Relaxed surfaces of U2SbAs3 (P-4m2)

Miller indices refer to the conventional cell with roughly a = 4.1 Å, c = 8.4 Å. A slab's termination, or an adsorbate's site, needn't be the most stable one. Unless it was free, the lattice is the bulk crystal's, which may come from another functional.

A (001) slab (12 As, 4 Sb and 8 U atoms), relaxed in RPBE:
24
Lattice="8.1607 0 0 0 8.1607 0 0 0 21.3701" pbc="T T F"
As 4.087 2.04 7.566
As 8.154 2.04 7.566
As 0.007 6.121 7.566
As 4.074 6.121 7.566
U 2.04 0.007 8.26
U 2.04 4.073 8.26
U 6.121 4.087 8.26
U 6.121 8.154 8.26
Sb 0 0 10.685
Sb 4.08 0 10.685
As 2.04 2.04 10.685
As 6.121 2.04 10.685
Sb 0 4.08 10.685
Sb 4.08 4.08 10.685
As 2.04 6.121 10.685
As 6.121 6.121 10.685
U 0.007 2.04 13.111
U 4.073 2.04 13.111
U 4.087 6.121 13.111
U 8.154 6.121 13.111
As 6.121 0.007 13.804
As 2.04 4.087 13.804
As 6.121 4.074 13.804
As 2.04 8.154 13.804

A (001) slab with H added as an adsorbate (12 As, 1 H, 4 Sb and 8 U atoms), relaxed in RPBE with the first 16 atoms held:
25
Lattice="8.1607 0 0 0 8.1607 0 0 0 21.3701" pbc="T T F"
As 4.087 2.04 6.316
As 8.154 2.04 6.316
As 0.007 6.121 6.316
As 4.074 6.121 6.316
U 2.04 0.007 7.01
U 2.04 4.073 7.01
U 6.121 4.087 7.01
U 6.121 8.154 7.01
Sb 0 0 9.435
Sb 4.08 0 9.435
As 2.04 2.04 9.435
As 6.121 2.04 9.435
Sb 0 4.08 9.435
Sb 4.08 4.08 9.435
As 2.04 6.121 9.435
As 6.121 6.121 9.435
U 4.116 2.068 11.852
U 8.125 2.068 11.852
U 4.123 6.09 11.853
U 8.118 6.09 11.853
As 2.04 4.081 12.549
As 6.121 0.001 12.558
As 6.121 4.077 12.593
As 2.04 8.158 12.721
H 2.038 8.157 14.264

A (001) slab with CO added as an adsorbate (12 As, 1 C, 1 O, 4 Sb and 8 U atoms, net moment 0.1 μB), relaxed in RPBE with the first 16 atoms held:
26
Lattice="8.1607 0 0 0 8.1607 0 0 0 21.3701" pbc="T T F"
As 4.087 2.04 6.316
As 8.154 2.04 6.316
As 0.007 6.121 6.316
As 4.074 6.121 6.316
U 2.04 0.007 7.01
U 2.04 4.073 7.01
U 6.121 4.087 7.01
U 6.121 8.154 7.01
Sb 0 0 9.435
Sb 4.08 0 9.435
As 2.04 2.04 9.435
As 6.121 2.04 9.435
Sb 0 4.08 9.435
Sb 4.08 4.08 9.435
As 2.04 6.121 9.435
As 6.121 6.121 9.435
U 0.003 2.041 11.855
U 4.077 2.04 11.863
U 4.082 6.12 11.857
U 8.157 6.121 11.917
As 6.119 0.002 12.556
As 2.041 4.082 12.556
As 6.119 4.079 12.556
As 2.041 8.159 12.556
C 8.148 6.137 14.448
O 8.144 6.145 15.598
